Relaxed point defects in BaTa2O6 (P-31m)

Each is one defect in a periodic cell, named by the atoms that it adds and removes. Nearby atoms may have rearranged, and its site needn't be the most stable one. Unless it was free, the lattice is the bulk crystal's, which may come from another functional.

Bi in place of one Ba atom (Ba7BiO48Ta16, charge +2, atomic moments summing to 0.9 μB), loosely relaxed in HSE06:
72
Lattice="-5.3513 -9.2688 0 -10.7027 0 0 0 0 -11.3571" pbc="T T T"
Bi -16.038 -9.259 -10.749
O -8.528 -9.261 -9.656
O -11.804 -7.43 -9.689
O -9.059 -6.501 -9.666
O -3.762 -6.498 -9.653
O -5.898 -4.663 -9.67
O -11.241 -4.601 -9.683
O -9.112 -2.758 -9.663
O -3.718 -2.751 -9.678
O -6.449 -1.823 -9.685
O -14.245 -9.262 -9.559
O -6.253 -7.696 -9.538
O -0.904 -1.561 -9.544
Ta -10.701 -6.181 -8.636
Ta -5.352 -3.08 -8.635
Ta -13.376 -7.662 -8.501
Ta -8.073 -7.749 -8.476
Ta -5.31 -6.141 -8.481
Ta -10.663 -3.12 -8.497
Ta -8.026 -1.6 -8.505
Ta -2.723 -1.515 -8.487
O -12.783 -9.266 -7.537
O -9.697 -7.47 -7.458
O -12.308 -6.435 -7.456
O -6.992 -6.425 -7.516
O -10.114 -4.665 -7.462
O -4.754 -4.595 -7.457
O -6.962 -2.831 -7.459
O -1.646 -2.847 -7.536
O -4.341 -1.8 -7.459
O -4.236 -7.337 -7.334
O -9.589 -1.931 -7.34
O -2.222 -0.001 -7.322
Ba -13.372 -4.689 -5.667
Ba -8.04 -4.575 -5.667
Ba -5.411 -0.002 -5.655
Ba -10.689 -0.006 -5.626
O -11.784 -7.426 -3.95
O -9.107 -6.454 -3.993
O -5.928 -4.665 -3.952
O -11.256 -4.613 -3.966
O -9.103 -2.769 -3.952
O -3.774 -2.825 -4.003
O -1.095 -1.869 -3.959
O -13.955 -9.263 -3.929
O -6.433 -7.411 -3.947
O -14.441 -6.48 -3.937
O -6.44 -1.839 -3.947
O -3.26 -0.007 -3.743
Ta -13.39 -7.739 -2.799
Ta -8.049 -7.565 -2.832
Ta -5.32 -6.209 -2.815
Ta -10.761 -6.146 -2.849
Ta -10.68 -3.065 -2.825
Ta -5.428 -3.128 -2.85
Ta -2.711 -1.724 -2.841
Ta -8.051 -1.525 -2.8
O -2.262 -0.011 -1.82
O -14.989 -7.451 -1.691
O -9.652 -7.326 -1.706
O -6.976 -6.462 -1.683
O -12.336 -6.442 -1.724
O -4.823 -4.662 -1.723
O -10.165 -4.609 -1.73
O -7.007 -2.84 -1.733
O -1.637 -2.837 -1.699
O -4.31 -1.954 -1.709
O -9.652 -1.819 -1.697
O -7.407 -0.003 -1.725
Ba -5.255 0 -0.075
Ba -2.736 -4.68 -0.031
Ba -8.088 -4.598 -0.028

Bi in place of one Ba atom (Ba7BiO48Ta16, charge +1), relaxed in HSE06:
72
Lattice="-5.3513 -9.2688 0 -10.7027 0 0 0 0 -11.3571" pbc="T T T"
Bi -0.015 -0.001 -10.835
O -8.566 -9.267 -9.672
O -11.811 -7.429 -9.68
O -9.077 -6.485 -9.673
O -3.769 -6.501 -9.666
O -5.917 -4.67 -9.672
O -11.265 -4.599 -9.675
O -9.125 -2.759 -9.671
O -3.734 -2.774 -9.679
O -6.46 -1.835 -9.677
O -14.253 -9.267 -9.59
O -6.274 -7.701 -9.59
O -0.925 -1.566 -9.589
Ta -10.717 -6.174 -8.615
Ta -5.369 -3.095 -8.616
Ta -13.389 -7.675 -8.512
Ta -8.088 -7.748 -8.517
Ta -5.323 -6.158 -8.509
Ta -10.676 -3.11 -8.512
Ta -8.04 -1.594 -8.512
Ta -2.738 -1.521 -8.516
O -9.702 -7.463 -7.467
O -12.336 -6.42 -7.461
O -6.998 -6.447 -7.535
O -10.117 -4.651 -7.462
O -4.762 -4.618 -7.463
O -6.99 -2.855 -7.466
O -1.653 -2.83 -7.542
O -4.349 -1.813 -7.463
O -7.436 0 -7.546
O -4.259 -7.361 -7.358
O -9.611 -1.913 -7.356
O -2.237 -0.002 -7.358
Ba -5.375 -9.266 -5.576
Ba -2.699 -4.657 -5.606
Ba -8.052 -4.614 -5.607
Ba -5.311 0.001 -5.606
O -11.796 -7.428 -3.963
O -9.088 -6.496 -3.958
O -11.25 -4.627 -3.959
O -5.899 -4.64 -3.958
O -3.739 -2.765 -3.964
O -6.438 -1.829 -3.957
O -6.414 -7.425 -3.921
O -3.748 -6.474 -3.919
O -9.099 -2.791 -3.922
O -11.759 -1.834 -3.917
O -8.615 0.001 -3.912
O -3.204 0.001 -3.925
Ta -10.709 -6.187 -2.877
Ta -5.357 -3.081 -2.879
Ta -13.401 -7.727 -2.79
Ta -8.019 -7.733 -2.785
Ta -5.354 -6.183 -2.787
Ta -10.704 -3.086 -2.789
Ta -8.048 -1.541 -2.79
Ta -2.666 -1.536 -2.786
O -9.652 -7.432 -1.725
O -4.291 -7.412 -1.659
O -12.303 -6.49 -1.715
O -6.987 -6.443 -1.699
O -10.163 -4.656 -1.722
O -4.812 -4.614 -1.722
O -6.954 -2.786 -1.719
O -1.639 -2.836 -1.705
O -9.64 -1.861 -1.658
O -4.294 -1.847 -1.72
O -7.453 0 -1.703
O -2.124 -0.002 -1.661
Ba -2.712 -4.693 -0.083
Ba -8.063 -4.575 -0.083
Ba -5.32 -0.002 -0.083

Bi in place of one Ba atom (Ba7BiO48Ta16, atomic moments summing to 0.8 μB), loosely relaxed in HSE06:
72
Lattice="-5.3513 -9.2688 0 -10.7027 0 0 0 0 -11.3571" pbc="T T T"
Ba -7.999 -4.654 -11.319
Ba -13.351 -4.616 -11.319
Ba -5.377 0.001 -11.325
O -6.359 -7.435 -9.67
O -11.707 -1.827 -9.666
O -11.719 -7.419 -9.611
O -14.368 -6.452 -9.612
O -9.048 -6.457 -9.641
O -11.213 -4.635 -9.636
O -5.861 -4.632 -9.636
O -9.02 -2.807 -9.618
O -3.699 -2.804 -9.646
O -6.363 -1.841 -9.605
O -8.461 0.001 -9.598
O -3.263 0.001 -9.635
Ta -7.971 -7.728 -8.576
Ta -5.314 -6.191 -8.551
Ta -10.665 -3.078 -8.551
Ta -2.619 -1.541 -8.576
Ta -13.334 -7.728 -8.491
Ta -10.655 -6.18 -8.49
Ta -5.302 -3.089 -8.491
Ta -7.982 -1.541 -8.49
O -2.057 -0.001 -7.455
O -14.966 -7.44 -7.403
O -9.576 -7.425 -7.409
O -12.257 -6.486 -7.363
O -6.926 -6.479 -7.425
O -10.117 -4.624 -7.4
O -4.765 -4.649 -7.4
O -12.278 -2.794 -7.428
O -6.908 -2.793 -7.368
O -4.219 -1.854 -7.404
O -9.608 -1.841 -7.396
O -7.451 -0.002 -7.342
Ba -8.024 -4.669 -5.722
Ba -2.675 -4.599 -5.723
Ba -5.34 -0.001 -5.738
Ba -0.011 -0.002 -5.733
O -13.906 -9.268 -4.017
O -8.662 -9.267 -4.001
O -11.785 -7.417 -3.969
O -6.482 -7.429 -3.984
O -9.157 -6.441 -3.961
O -3.81 -2.819 -3.965
O -6.43 -1.844 -3.965
O -1.127 -1.831 -3.978
O -3.775 -6.459 -3.883
O -5.982 -4.667 -3.935
O -11.339 -4.601 -3.933
O -9.13 -2.803 -3.888
Ta -13.375 -7.734 -2.888
Ta -8.099 -7.736 -2.864
Ta -8.023 -1.534 -2.888
Ta -2.747 -1.533 -2.862
Ta -10.74 -6.15 -2.824
Ta -5.438 -6.202 -2.838
Ta -10.789 -3.068 -2.84
Ta -5.388 -3.12 -2.824
O -4.416 -7.638 -1.763
O -9.766 -1.635 -1.759
O -7.489 -0.002 -1.754
O -2.239 -0.001 -1.768
O -9.702 -7.417 -1.734
O -12.378 -6.476 -1.737
O -7.031 -6.485 -1.737
O -4.84 -4.681 -1.72
O -10.189 -4.59 -1.722
O -7.031 -2.803 -1.744
O -1.682 -2.793 -1.742
O -4.346 -1.862 -1.728
Bi -10.391 -0.003 -0.321

Bi in place of one Ba atom (Ba7BiO48Ta16, charge -1, atomic moments summing to 1.5 μB), relaxed in HSE06:
72
Lattice="-5.3513 -9.2688 0 -10.7027 0 0 0 0 -11.3571" pbc="T T T"
Bi -5.388 -9.21 -11.323
O -6.306 -7.593 -9.625
O -11.689 -7.463 -9.611
O -14.345 -6.457 -9.576
O -9.008 -6.516 -9.63
O -11.2 -4.704 -9.64
O -5.911 -4.713 -9.622
O -9.053 -2.858 -9.605
O -3.759 -2.871 -9.621
O -11.847 -2.028 -9.646
O -6.392 -1.903 -9.633
O -3.272 -0.076 -9.593
O -8.408 -0.011 -9.628
Ta -13.306 -7.761 -8.484
Ta -7.977 -7.811 -8.535
Ta -10.631 -6.223 -8.505
Ta -5.298 -6.248 -8.525
Ta -5.358 -3.155 -8.503
Ta -10.695 -3.129 -8.529
Ta -8.012 -1.563 -8.523
Ta -2.675 -1.632 -8.5
O -14.946 -7.486 -7.396
O -9.568 -7.486 -7.4
O -12.227 -6.53 -7.362
O -6.926 -6.54 -7.428
O -10.115 -4.666 -7.395
O -4.793 -4.705 -7.392
O -12.29 -2.843 -7.352
O -6.962 -2.829 -7.39
O -4.282 -1.93 -7.372
O -9.66 -1.82 -7.443
O -2.07 -0.078 -7.418
O -7.461 -0.043 -7.338
Ba -13.37 -4.638 -5.678
Ba -8.027 -4.633 -5.679
Ba -10.698 -0.006 -5.68
Ba -5.353 -0.007 -5.678
O -8.59 -9.233 -4.028
O -11.769 -7.345 -3.992
O -9.089 -6.445 -3.977
O -3.758 -6.432 -4.013
O -11.25 -4.57 -3.969
O -5.934 -4.607 -3.97
O -3.822 -2.744 -4.004
O -6.484 -1.791 -3.959
O -1.099 -1.791 -3.966
O -13.98 -9.2 -3.94
O -6.391 -7.452 -3.928
O -9.121 -2.737 -3.937
Ta -13.375 -7.645 -2.861
Ta -10.693 -6.119 -2.861
Ta -5.418 -3.05 -2.859
Ta -2.74 -1.515 -2.882
Ta -8.038 -7.712 -2.847
Ta -5.354 -6.144 -2.84
Ta -10.744 -3.023 -2.828
Ta -8.08 -1.466 -2.815
O -12.771 -9.197 -1.769
O -6.996 -6.419 -1.762
O -1.707 -2.822 -1.789
O -4.357 -1.811 -1.754
O -7.632 -9.264 -1.742
O -9.656 -7.375 -1.733
O -4.207 -7.252 -1.721
O -12.292 -6.403 -1.742
O -10.138 -4.565 -1.737
O -4.849 -4.573 -1.726
O -7.037 -2.759 -1.727
O -9.739 -1.69 -1.734
Ba -13.376 -4.636 -0.005
Ba -8.025 -4.637 -0.004
Ba -5.348 -0.004 -0.004

Bi in place of one Ba atom (Ba7BiO48Ta16, charge -2, atomic moments summing to 0.8 μB), loosely relaxed in HSE06:
72
Lattice="-5.3513 -9.2688 0 -10.7027 0 0 0 0 -11.3571" pbc="T T T"
O -6.419 -7.493 -9.682
O -9.099 -6.451 -9.656
O -11.771 -7.427 -9.629
O -14.411 -6.458 -9.601
O -5.944 -4.692 -9.635
O -11.29 -4.647 -9.606
O -3.776 -2.876 -9.631
O -9.117 -2.82 -9.612
O -6.438 -1.904 -9.627
O -1.133 -1.927 -9.63
O -8.531 -0.028 -9.641
O -3.356 -0.047 -9.649
Ta -8.045 -7.762 -8.622
Ta -5.37 -6.248 -8.553
Ta -2.714 -1.59 -8.556
Ta -13.383 -7.758 -8.504
Ta -10.714 -6.187 -8.498
Ta -5.384 -3.154 -8.498
Ta -10.739 -3.095 -8.497
Ta -8.048 -1.569 -8.497
O -2.155 -0.029 -7.478
O -15.027 -7.525 -7.436
O -9.637 -7.446 -7.434
O -12.325 -6.497 -7.384
O -6.985 -6.541 -7.438
O -4.835 -4.708 -7.399
O -10.16 -4.645 -7.379
O -7.01 -2.863 -7.396
O -1.642 -2.797 -7.362
O -4.32 -1.91 -7.394
O -9.677 -1.812 -7.402
O -7.424 -0.033 -7.403
Ba -10.593 -9.242 -5.67
Ba -5.542 -9.242 -5.634
Ba -8.014 -4.73 -5.62
Ba -2.714 -4.554 -5.618
O -8.351 -9.228 -4.239
O -14.009 -9.222 -3.966
O -11.759 -7.424 -3.987
O -9.082 -6.495 -3.961
O -3.72 -6.384 -3.982
O -5.914 -4.536 -3.95
O -3.763 -2.695 -3.983
O -11.722 -1.847 -3.951
O -6.424 -1.726 -3.984
O -6.349 -7.37 -3.942
O -11.291 -4.655 -3.936
O -9.074 -2.824 -3.867
Ta -13.402 -7.646 -2.882
Ta -10.627 -6.218 -2.869
Ta -5.289 -2.993 -2.874
Ta -8.025 -1.501 -2.898
Ta -7.989 -7.888 -2.791
Ta -5.402 -6.109 -2.803
Ta -10.8 -3.108 -2.811
Ta -2.66 -1.314 -2.803
O -9.628 -7.56 -1.752
O -4.287 -1.645 -1.76
O -6.904 -9.257 -1.716
O -12.914 -9.226 -1.741
O -4.23 -7.236 -1.711
O -12.259 -6.526 -1.717
O -6.964 -6.373 -1.725
O -10.117 -4.676 -1.729
O -4.778 -4.493 -1.724
O -12.338 -2.837 -1.717
O -6.945 -2.669 -1.724
O -9.697 -1.783 -1.684
Bi -10.565 -0.249 -0.317
Ba -13.362 -4.699 -0.058
Ba -7.995 -4.574 -0.065
Ba -5.543 -0.004 -0.037

Bi in place of one Ba atom (Ba7BiO48Ta16, charge -3), loosely relaxed in HSE06:
72
Lattice="-5.3513 -9.2688 0 -10.7027 0 0 0 0 -11.3571" pbc="T T T"
Ba -2.63 -4.463 -11.334
O -8.946 -0.012 -9.918
O -6.337 -7.514 -9.743
O -9.07 -6.537 -9.658
O -14.374 -6.389 -9.728
O -11.242 -4.712 -9.654
O -5.94 -4.596 -9.681
O -9.089 -2.856 -9.694
O -3.782 -2.736 -9.651
O -11.778 -1.903 -9.693
O -11.699 -7.584 -9.633
O -6.397 -1.72 -9.63
O -3.177 -0.027 -9.647
Ta -13.36 -7.933 -8.652
Ta -5.253 -6.198 -8.691
Ta -7.981 -7.734 -8.556
Ta -10.633 -3.101 -8.596
Ta -8.042 -1.355 -8.635
Ta -10.731 -6.228 -8.484
Ta -5.42 -3.081 -8.487
Ta -2.663 -1.584 -8.501
O -15.008 -7.498 -7.564
O -6.922 -6.468 -7.516
O -4.756 -4.656 -7.486
O -9.692 -1.773 -7.506
O -9.591 -7.463 -7.404
O -12.29 -6.514 -7.436
O -10.101 -4.656 -7.432
O -12.322 -2.861 -7.449
O -6.99 -2.814 -7.443
O -4.292 -1.854 -7.382
O -2.081 -0.022 -7.415
O -7.535 -0.009 -7.235
Ba -15.905 -9.177 -5.698
Ba -10.766 -9.225 -5.653
Ba -13.384 -4.706 -5.743
Ba -7.977 -4.625 -5.697
O -3.782 -6.533 -4.162
O -11.274 -4.564 -3.959
O -3.747 -2.797 -3.984
O -1.062 -1.791 -3.96
O -8.647 -9.24 -3.922
O -6.39 -7.499 -3.887
O -11.773 -7.373 -3.942
O -9.082 -6.406 -3.935
O -5.924 -4.641 -3.931
O -6.395 -1.779 -3.883
O -13.969 -9.251 -3.839
O -9.064 -2.756 -3.822
Ta -10.752 -6.177 -2.878
Ta -5.373 -3.156 -2.874
Ta -2.706 -1.509 -2.875
Ta -7.996 -7.654 -2.783
Ta -5.189 -6.285 -2.753
Ta -10.703 -3.05 -2.821
Ta -13.541 -7.593 -2.743
Ta -7.973 -1.436 -2.701
O -12.722 -9.244 -1.651
O -7.517 -9.245 -1.694
O -9.698 -7.379 -1.717
O -7.011 -6.437 -1.693
O -12.417 -6.339 -1.742
O -4.687 -4.687 -1.742
O -10.197 -4.576 -1.707
O -6.952 -2.84 -1.694
O -1.603 -2.718 -1.712
O -4.254 -1.907 -1.716
O -9.691 -1.673 -1.615
O -15.188 -7.792 -1.52
Bi -10.616 -0.054 -0.081
Ba -8.089 -4.683 -0.001
Ba -5.183 -0.045 -0.025

Sc in place of one Ba atom (Ba7O48ScTa16, charge +1), loosely relaxed in r2SCAN:
72
Lattice="-5.3513 -9.2688 0 -10.7027 0 0 0 0 -11.3571" pbc="T T T"
Ba -13.324 -4.559 -11.299
Ba -8.087 -4.527 -11.329
Ba -5.399 -0.038 -11.297
O -6.392 -7.427 -9.932
O -14.413 -6.483 -9.717
O -9.105 -6.472 -9.691
O -5.899 -4.599 -9.692
O -3.757 -2.758 -9.675
O -11.759 -1.938 -9.664
O -3.184 -0.014 -9.743
O -11.769 -7.457 -9.645
O -11.253 -4.674 -9.622
O -6.425 -1.844 -9.623
O -8.556 -0.046 -9.638
O -9.043 -2.906 -9.541
Ta -8.042 -7.746 -8.632
Ta -5.308 -6.145 -8.638
Ta -2.624 -1.557 -8.572
Ta -13.397 -7.778 -8.55
Ta -10.719 -6.212 -8.515
Ta -10.708 -3.116 -8.497
Ta -5.338 -3.06 -8.509
Ta -8.048 -1.555 -8.503
O -6.934 -6.504 -7.588
O -7.408 -9.258 -7.497
O -9.602 -7.515 -7.467
O -4.323 -7.44 -7.474
O -4.743 -4.671 -7.471
O -12.311 -6.538 -7.385
O -10.186 -4.687 -7.355
O -6.928 -2.785 -7.358
O -1.627 -2.801 -7.374
O -9.665 -1.846 -7.371
O -4.258 -1.829 -7.411
O -7.519 -0.009 -7.348
Ba -16.037 -9.257 -5.727
Ba -13.335 -4.654 -5.711
Ba -8.001 -4.686 -5.749
Ba -5.39 -0.023 -5.711
O -6.495 -7.289 -3.995
O -5.895 -4.592 -3.952
O -11.803 -7.515 -3.864
O -14.435 -6.494 -3.866
O -9.131 -6.452 -3.946
O -11.286 -4.676 -3.909
O -9.025 -2.888 -3.947
O -3.631 -2.814 -3.879
O -11.685 -1.806 -3.899
O -6.35 -1.827 -3.908
O -8.629 -0.045 -3.886
O -3.222 -0.011 -3.873
Ta -8.09 -7.712 -2.911
Ta -5.33 -6.121 -2.905
Ta -10.765 -6.195 -2.765
Ta -10.647 -3.115 -2.822
Ta -5.295 -3.046 -2.784
Ta -8.022 -1.601 -2.807
Ta -2.587 -1.587 -2.756
Ta -13.382 -7.817 -2.734
O -7.276 -9.218 -1.665
O -4.435 -7.58 -1.656
O -9.623 -7.455 -1.707
O -10.172 -4.68 -1.668
O -4.78 -4.664 -1.712
O -12.286 -2.842 -1.694
O -6.9 -2.802 -1.671
O -9.573 -1.947 -1.679
O -4.227 -1.81 -1.662
O -7.434 -0.045 -1.678
O -6.872 -6.636 -1.562
O -12.374 -6.495 -1.65
Sc -6.012 -8.132 -0.464

Sc in place of one Ba atom (Ba7O48ScTa16, charge -1), loosely relaxed in r2SCAN:
72
Lattice="-5.3513 -9.2688 0 -10.7027 0 0 0 0 -11.3571" pbc="T T T"
Ba -2.739 -4.688 -11.314
Ba -8.046 -4.59 -11.315
Ba -5.518 0 -11.329
Sc -6.627 -9.26 -10.908
O -8.406 -9.256 -10.004
O -6.392 -7.61 -9.735
O -11.772 -7.344 -9.706
O -5.927 -4.717 -9.665
O -11.325 -4.547 -9.653
O -9.11 -2.789 -9.655
O -6.412 -1.926 -9.706
O -1.039 -1.637 -9.728
O -8.428 -0.007 -9.717
O -3.753 -6.489 -9.646
O -9.113 -6.448 -9.63
O -3.752 -2.791 -9.636
Ta -13.372 -7.729 -8.57
Ta -10.7 -6.099 -8.583
Ta -5.328 -3.168 -8.578
Ta -8.013 -1.553 -8.577
Ta -5.409 -6.284 -8.528
Ta -10.762 -2.982 -8.536
Ta -8.169 -7.897 -8.45
Ta -2.81 -1.351 -8.446
O -7.057 -9.254 -7.5
O -7.003 -6.531 -7.453
O -14.997 -7.492 -7.43
O -9.715 -7.413 -7.377
O -12.32 -6.468 -7.434
O -4.797 -4.721 -7.436
O -10.176 -4.546 -7.436
O -6.962 -2.825 -7.445
O -1.637 -2.703 -7.437
O -4.354 -1.852 -7.372
O -9.63 -1.8 -7.427
O -7.468 -0.011 -7.409
Ba -10.788 -9.265 -5.689
Ba -13.334 -4.626 -5.739
Ba -8.013 -4.627 -5.741
Ba -10.608 -0.024 -5.653
O -13.873 -9.26 -3.976
O -11.739 -7.379 -3.975
O -14.429 -6.46 -3.975
O -9.092 -2.778 -3.987
O -6.392 -1.88 -3.975
O -6.402 -7.481 -3.889
O -9.017 -6.443 -3.888
O -5.909 -4.661 -3.945
O -11.237 -4.611 -3.943
O -3.675 -2.836 -3.887
O -1.058 -1.799 -3.881
O -3.223 -0.009 -3.8
Ta -13.364 -7.713 -2.833
Ta -10.691 -6.153 -2.827
Ta -5.327 -6.219 -2.81
Ta -10.675 -3.053 -2.798
Ta -5.351 -3.12 -2.835
Ta -8.018 -1.546 -2.835
Ta -8.023 -7.702 -2.749
Ta -2.678 -1.581 -2.74
O -12.726 -9.266 -1.782
O -14.946 -7.428 -1.717
O -9.658 -7.439 -1.676
O -12.296 -6.463 -1.708
O -4.804 -4.651 -1.699
O -10.125 -4.622 -1.701
O -6.959 -2.806 -1.718
O -9.596 -1.839 -1.712
O -4.312 -1.846 -1.671
O -6.951 -6.479 -1.649
O -12.307 -2.819 -1.65
O -2.069 -0.011 -1.509

Sc in place of one Ba atom (Ba7O48ScTa16, charge -3), loosely relaxed in r2SCAN:
72
Lattice="-5.3513 -9.2688 0 -10.7027 0 0 0 0 -11.3571" pbc="T T T"
Sc -6.632 -9.142 -10.864
O -8.423 -9.169 -9.839
O -11.453 -1.457 -9.782
O -11.812 -7.365 -9.653
O -6.415 -7.446 -9.724
O -5.856 -4.621 -9.689
O -3.597 -2.859 -9.654
O -6.347 -1.848 -9.68
O -8.497 -0.021 -9.7
O -3.735 -6.468 -9.644
O -9.128 -6.422 -9.606
O -11.406 -4.575 -9.594
O -9.025 -2.92 -9.61
Ta -5.325 -6.148 -8.594
Ta -2.488 -1.662 -8.593
Ta -8.063 -1.607 -8.632
Ta -13.386 -7.784 -8.507
Ta -10.745 -6.092 -8.493
Ta -10.861 -2.986 -8.544
Ta -5.287 -3.032 -8.503
Ta -8.092 -7.696 -8.438
O -7.395 -9.236 -7.504
O -4.346 -7.476 -7.451
O -7.012 -6.405 -7.485
O -9.652 -1.774 -7.465
O -4.268 -1.806 -7.456
O -9.714 -7.511 -7.415
O -12.345 -6.495 -7.374
O -4.751 -4.651 -7.437
O -10.174 -4.637 -7.386
O -6.929 -2.802 -7.434
O -7.49 -0.026 -7.41
O -1.569 -2.685 -7.132
Ba -5.437 -0.103 -5.675
Ba -13.365 -4.639 -5.608
Ba -8.079 -4.515 -5.628
Ba -10.715 -0.11 -5.648
O -3.316 -0.004 -4.177
O -11.768 -7.409 -4.024
O -14.444 -6.486 -3.954
O -9.01 -6.448 -3.96
O -5.919 -4.689 -3.952
O -9.179 -2.761 -3.961
O -3.74 -2.799 -3.978
O -6.498 -1.94 -4.029
O -11.257 -4.627 -3.93
O -8.605 -0.011 -3.943
O -6.313 -7.606 -3.829
O -1.021 -1.717 -3.795
Ta -10.604 -6.227 -2.928
Ta -5.302 -3.079 -2.915
Ta -7.988 -7.948 -2.814
Ta -13.383 -7.712 -2.842
Ta -8.079 -1.594 -2.807
Ta -2.691 -1.352 -2.797
Ta -5.395 -6.205 -2.737
Ta -10.787 -3.104 -2.691
O -9.642 -7.579 -1.783
O -4.373 -1.688 -1.789
O -7.452 -0.027 -1.763
O -12.223 -6.575 -1.717
O -6.961 -6.425 -1.675
O -10.125 -4.719 -1.699
O -4.776 -4.579 -1.723
O -1.694 -2.928 -1.688
O -6.947 -2.791 -1.729
O -14.905 -7.325 -1.637
O -9.604 -1.966 -1.618
O -1.923 -0.022 -1.366
Ba -13.395 -4.828 -0.09
Ba -10.865 -9.197 -0.026
Ba -8.003 -4.576 -0.047

Sc in place of one Ba atom (Ba7O48ScTa16, charge -2, atomic moments summing to 0.8 μB), loosely relaxed in r2SCAN:
72
Lattice="-5.3513 -9.2688 0 -10.7027 0 0 0 0 -11.3571" pbc="T T T"
Ba -10.885 -9.192 -11.343
Sc -6.674 -9.144 -10.876
O -8.444 -9.174 -9.843
O -11.46 -1.436 -9.794
O -6.426 -7.466 -9.734
O -11.814 -7.337 -9.661
O -14.44 -6.49 -9.651
O -5.85 -4.639 -9.693
O -6.333 -1.873 -9.685
O -8.449 -0.023 -9.707
O -9.134 -6.421 -9.609
O -11.399 -4.557 -9.601
O -9.019 -2.907 -9.617
O -3.592 -2.869 -9.648
Ta -5.323 -6.168 -8.601
Ta -10.848 -2.968 -8.553
Ta -2.494 -1.657 -8.597
Ta -8.042 -1.605 -8.632
Ta -13.374 -7.786 -8.499
Ta -10.748 -6.075 -8.5
Ta -5.28 -3.053 -8.501
Ta -8.102 -7.694 -8.439
O -7.432 -9.233 -7.49
O -4.342 -7.495 -7.456
O -7.012 -6.414 -7.491
O -9.636 -1.761 -7.471
O -9.716 -7.491 -7.405
O -12.343 -6.486 -7.376
O -4.748 -4.675 -7.439
O -10.177 -4.617 -7.391
O -6.919 -2.808 -7.431
O -4.259 -1.835 -7.441
O -7.458 -0.026 -7.406
O -1.548 -2.655 -7.135
Ba -8.075 -4.52 -5.671
Ba -10.725 -0.119 -5.681
Ba -5.4 -0.104 -5.695
Ba -13.349 -4.62 -5.649
O -11.751 -7.418 -4.014
O -14.434 -6.472 -3.967
O -5.908 -4.677 -3.959
O -9.172 -2.767 -3.969
O -6.478 -1.923 -4.014
O -8.617 -0.01 -3.953
O -3.28 -0.011 -4.039
O -6.333 -7.578 -3.853
O -8.99 -6.44 -3.914
O -11.24 -4.633 -3.938
O -3.715 -2.813 -3.92
O -1.038 -1.738 -3.806
Ta -13.378 -7.723 -2.859
Ta -10.639 -6.211 -2.894
Ta -5.339 -3.096 -2.879
Ta -7.997 -7.845 -2.8
Ta -5.361 -6.207 -2.776
Ta -8.074 -1.58 -2.821
Ta -2.7 -1.456 -2.768
Ta -10.755 -3.099 -2.72
O -9.645 -7.541 -1.751
O -7.428 -0.025 -1.784
O -14.913 -7.351 -1.669
O -12.239 -6.56 -1.72
O -6.969 -6.437 -1.7
O -10.144 -4.698 -1.688
O -4.799 -4.605 -1.713
O -1.702 -2.922 -1.705
O -6.968 -2.808 -1.733
O -4.375 -1.73 -1.748
O -9.611 -1.937 -1.644
O -2.025 -0.016 -1.427
Ba -13.405 -4.829 -0.055
Ba -8.007 -4.584 -0.014

Sc in place of one Ba atom (Ba7O48ScTa16, atomic moments summing to 0.8 μB), loosely relaxed in r2SCAN:
72
Lattice="-5.3513 -9.2688 0 -10.7027 0 0 0 0 -11.3571" pbc="T T T"
Ba -13.291 -4.519 -11.313
Ba -5.387 -0.061 -11.345
O -6.399 -7.427 -9.885
O -11.753 -7.436 -9.667
O -14.413 -6.453 -9.725
O -9.086 -6.457 -9.672
O -5.914 -4.591 -9.687
O -3.748 -2.755 -9.657
O -8.538 -0.033 -9.656
O -3.19 -0.006 -9.713
O -11.234 -4.651 -9.618
O -11.756 -1.918 -9.639
O -6.415 -1.831 -9.623
O -9.039 -2.887 -9.537
Ta -13.389 -7.757 -8.582
Ta -8.042 -7.739 -8.598
Ta -5.314 -6.142 -8.635
Ta -10.709 -6.196 -8.518
Ta -10.697 -3.097 -8.477
Ta -5.338 -3.056 -8.514
Ta -8.04 -1.536 -8.503
Ta -2.623 -1.548 -8.542
O -6.932 -6.494 -7.558
O -7.409 -9.254 -7.466
O -9.617 -7.509 -7.456
O -4.318 -7.442 -7.501
O -4.753 -4.662 -7.467
O -12.854 -9.251 -7.368
O -12.315 -6.51 -7.413
O -10.16 -4.674 -7.357
O -6.926 -2.764 -7.358
O -1.624 -2.807 -7.363
O -9.658 -1.815 -7.371
O -4.262 -1.825 -7.399
Ba -16.003 -9.203 -5.678
Ba -13.354 -4.682 -5.689
Ba -7.966 -4.642 -5.695
Ba -5.409 -0.025 -5.673
O -14.516 -6.615 -4.117
O -9.11 -6.437 -3.955
O -11.257 -4.646 -3.954
O -9.014 -2.854 -3.954
O -11.81 -7.482 -3.907
O -6.461 -7.4 -3.923
O -5.902 -4.649 -3.897
O -3.633 -2.823 -3.894
O -6.342 -1.869 -3.921
O -11.686 -1.785 -3.889
O -8.644 -0.061 -3.886
O -3.254 -0.019 -3.856
Ta -8.096 -7.703 -2.908
Ta -13.484 -7.734 -2.783
Ta -10.8 -6.201 -2.816
Ta -5.233 -6.223 -2.818
Ta -10.62 -3.101 -2.841
Ta -5.298 -3.126 -2.82
Ta -7.978 -1.56 -2.771
Ta -2.604 -1.591 -2.743
O -9.683 -7.451 -1.734
O -12.447 -6.416 -1.728
O -10.198 -4.678 -1.689
O -4.687 -4.718 -1.709
O -12.258 -2.823 -1.691
O -6.857 -2.807 -1.657
O -9.521 -1.982 -1.657
O -7.365 -0.01 -1.749
O -7.362 -9.233 -1.624
O -4.48 -7.76 -1.596
O -4.208 -1.887 -1.643
O -6.941 -6.64 -1.534
Sc -6.094 -8.149 -0.444
Ba -8.123 -4.506 -0.009
